Relaxed structures: phosphorene on MoTeSe

In the stack, the two sheets are strained by up to about 3% to share a cell.

The stack (Mo12P32Se12Te12), relaxed in r2SCAN+rVV10:
68
Lattice="6.7057 0 0 0 18.0617 0 0 0 22.9937" pbc="T T F"
Te 0.005 2.005 7
Te 3.358 2.005 7
Te 1.681 5.013 7
Te 5.034 5.013 7
Te 0.003 8.021 6.998
Te 3.356 8.021 6.998
Te 1.678 11.031 6.996
Te 5.03 11.031 6.996
Te 0.001 14.047 6.996
Te 3.354 14.047 6.996
Te 1.679 17.058 6.996
Te 5.032 17.058 6.996
Mo 0 12.051 8.849
Mo 3.352 12.051 8.849
Mo 0.003 0.011 8.853
Mo 3.356 0.011 8.853
Mo 1.683 3.02 8.856
Mo 5.036 3.02 8.856
Mo 0.006 6.029 8.856
Mo 3.358 6.029 8.856
Mo 1.679 9.034 8.854
Mo 5.032 9.034 8.854
Mo 1.677 15.069 8.851
Mo 5.029 15.069 8.851
Se 0.007 2.001 10.464
Se 3.36 2.001 10.464
Se 1.684 5.012 10.467
Se 5.037 5.012 10.467
Se 0.004 8.018 10.471
Se 3.356 8.018 10.471
Se 1.675 11.028 10.452
Se 5.028 11.028 10.452
Se 3.351 14.049 10.454
Se 6.704 14.049 10.454
Se 1.678 17.062 10.468
Se 5.031 17.062 10.468
P 0.303 0.568 13.894
P 3.656 0.568 13.894
P 1.978 2.03 13.898
P 5.331 2.03 13.898
P 0.301 5.082 13.897
P 3.654 5.082 13.897
P 1.978 6.542 13.896
P 5.331 6.542 13.896
P 0.31 9.615 13.901
P 3.663 9.615 13.901
P 1.988 11.075 13.924
P 5.341 11.075 13.924
P 0.314 14.099 13.929
P 3.667 14.099 13.929
P 1.989 15.558 13.908
P 5.342 15.558 13.908
P 1.979 2.829 15.992
P 5.332 2.829 15.992
P 0.303 4.282 15.99
P 3.656 4.282 15.99
P 1.983 7.346 15.988
P 5.336 7.346 15.988
P 0.307 8.797 15.987
P 3.66 8.797 15.987
P 1.985 11.859 16.019
P 5.338 11.859 16.019
P 0.311 13.312 16.023
P 3.663 13.312 16.023
P 1.983 16.377 15.991
P 5.336 16.377 15.991
P 0.306 17.829 15.986
P 3.659 17.829 15.986
